Relaxed surfaces of GePd5Te2 (I4/mmm)

Miller indices refer to the conventional cell with roughly a = 4.0 Å, c = 19.1 Å. A slab's termination, or an adsorbate's site, needn't be the most stable one. Unless it was free, the lattice is the bulk crystal's, which may come from another functional.

A (001) slab (1 Ge, 5 Pd and 2 Te atoms), relaxed in RPBE:
8
Lattice="3.9509 0 0 0 3.9509 0 0 0 21.7737" pbc="T T F"
Te 0 0 7.108
Pd 1.975 0 8.908
Pd 0 1.975 8.908
Pd 0 0 10.887
Ge 1.975 1.975 10.887
Pd 1.975 0 12.866
Pd 0 1.975 12.866
Te 0 0 14.666

A (001) slab with O added as an adsorbate (2 Ge, 1 O, 10 Pd and 4 Te atoms), relaxed in RPBE with the first 10 atoms held:
17
Lattice="3.9509 3.9509 0 -3.9509 3.9509 0 0 0 21.7737" pbc="T T F"
Te 0 0 5.858
Te 0 3.951 5.858
Pd 0 1.975 7.658
Pd -1.975 3.951 7.658
Pd 1.975 3.951 7.658
Pd 0 5.926 7.658
Pd 0 0 9.637
Ge -1.975 1.975 9.637
Ge 1.975 1.975 9.637
Pd 0 3.951 9.637
Pd 0 1.975 11.538
Pd 0 5.926 11.479
Pd -1.975 3.951 11.774
Pd 1.975 3.951 11.774
Te 0 4.087 13.527
Te 0 7.766 13.527
O 0 5.926 14.505

A (001) slab (2 Ge, 10 Pd and 4 Te atoms), relaxed in RPBE with the first 10 atoms held:
16
Lattice="3.9509 3.9509 0 -3.9509 3.9509 0 0 0 21.7737" pbc="T T F"
Te 0 0 5.858
Te 0 3.951 5.858
Pd 0 1.975 7.658
Pd -1.975 3.951 7.658
Pd 1.975 3.951 7.658
Pd 0 5.926 7.658
Pd 0 0 9.637
Ge -1.975 1.975 9.637
Ge 1.975 1.975 9.637
Pd 0 3.951 9.637
Pd 0 1.975 11.628
Pd -1.976 3.951 11.627
Pd 1.975 3.951 11.624
Pd 0 5.926 11.628
Te 0 3.951 13.424
Te 3.95 3.951 13.424

A (001) slab with O2H added as an adsorbate (2 Ge, 1 H, 2 O, 10 Pd and 4 Te atoms), relaxed in RPBE with the first 10 atoms held:
19
Lattice="3.9509 3.9509 0 -3.9509 3.9509 0 0 0 21.7737" pbc="T T F"
Te 0 0 5.858
Te 0 3.951 5.858
Pd 0 1.975 7.658
Pd -1.975 3.951 7.658
Pd 1.975 3.951 7.658
Pd 0 5.926 7.658
Pd 0 0 9.637
Ge -1.975 1.975 9.637
Ge 1.975 1.975 9.637
Pd 0 3.951 9.637
Pd 0.439 5.941 11.61
Pd -0.447 1.986 11.7
Pd 1.994 3.512 11.711
Pd -1.996 4.422 11.706
Te -0.001 3.997 13.408
Te -0.016 0.03 13.506
O -0.627 1.662 14.963
O -0.485 1.214 16.339
H 2.533 5 16.581

A (001) slab (2 Ge, 10 Pd and 4 Te atoms), relaxed in RPBE with the first 10 atoms held:
16
Lattice="3.9509 3.9509 0 -3.9509 3.9509 0 0 0 21.7737" pbc="T T F"
Te 0 0 5.858
Te 0 3.951 5.858
Pd 0 1.975 7.658
Pd -1.975 3.951 7.658
Pd 1.975 3.951 7.658
Pd 0 5.926 7.658
Pd 0 0 9.637
Ge -1.975 1.975 9.637
Ge 1.975 1.975 9.637
Pd 0 3.951 9.637
Pd -0.456 1.972 11.677
Pd 1.976 3.487 11.678
Pd -1.974 4.404 11.674
Pd 0.453 5.918 11.675
Te 0.001 3.947 13.427
Te 0.003 7.896 13.423

A (001) slab with O added as an adsorbate (2 Ge, 1 O, 10 Pd and 4 Te atoms), relaxed in RPBE with the first 10 atoms held:
17
Lattice="3.9509 3.9509 0 -3.9509 3.9509 0 0 0 21.7737" pbc="T T F"
Te 0 0 5.858
Te 0 3.951 5.858
Pd 0 1.975 7.658
Pd -1.975 3.951 7.658
Pd 1.975 3.951 7.658
Pd 0 5.926 7.658
Pd 0 0 9.637
Ge -1.975 1.975 9.637
Ge 1.975 1.975 9.637
Pd 0 3.951 9.637
Pd 0.337 5.926 11.537
Pd -0.452 1.975 11.618
Pd 1.921 3.535 11.772
Pd -2.03 4.367 11.772
Te -0.037 4.115 13.518
Te -0.037 7.737 13.518
O 0.171 5.926 14.544

A (001) slab with O added as an adsorbate (2 Ge, 1 O, 10 Pd and 4 Te atoms), relaxed in RPBE with the first 10 atoms held:
17
Lattice="3.9509 3.9509 0 -3.9509 3.9509 0 0 0 21.7737" pbc="T T F"
Te 0 0 5.858
Te 0 3.951 5.858
Pd 0 1.975 7.658
Pd -1.975 3.951 7.658
Pd 1.975 3.951 7.658
Pd 0 5.926 7.658
Pd 0 0 9.637
Ge -1.975 1.975 9.637
Ge 1.975 1.975 9.637
Pd 0 3.951 9.637
Pd -0.499 1.982 11.711
Pd 1.969 3.451 11.711
Pd -1.969 4.45 11.711
Pd 0.5 5.92 11.711
Te 0 0 13.45
Te 0 3.951 13.442
O 0 0.002 15.296
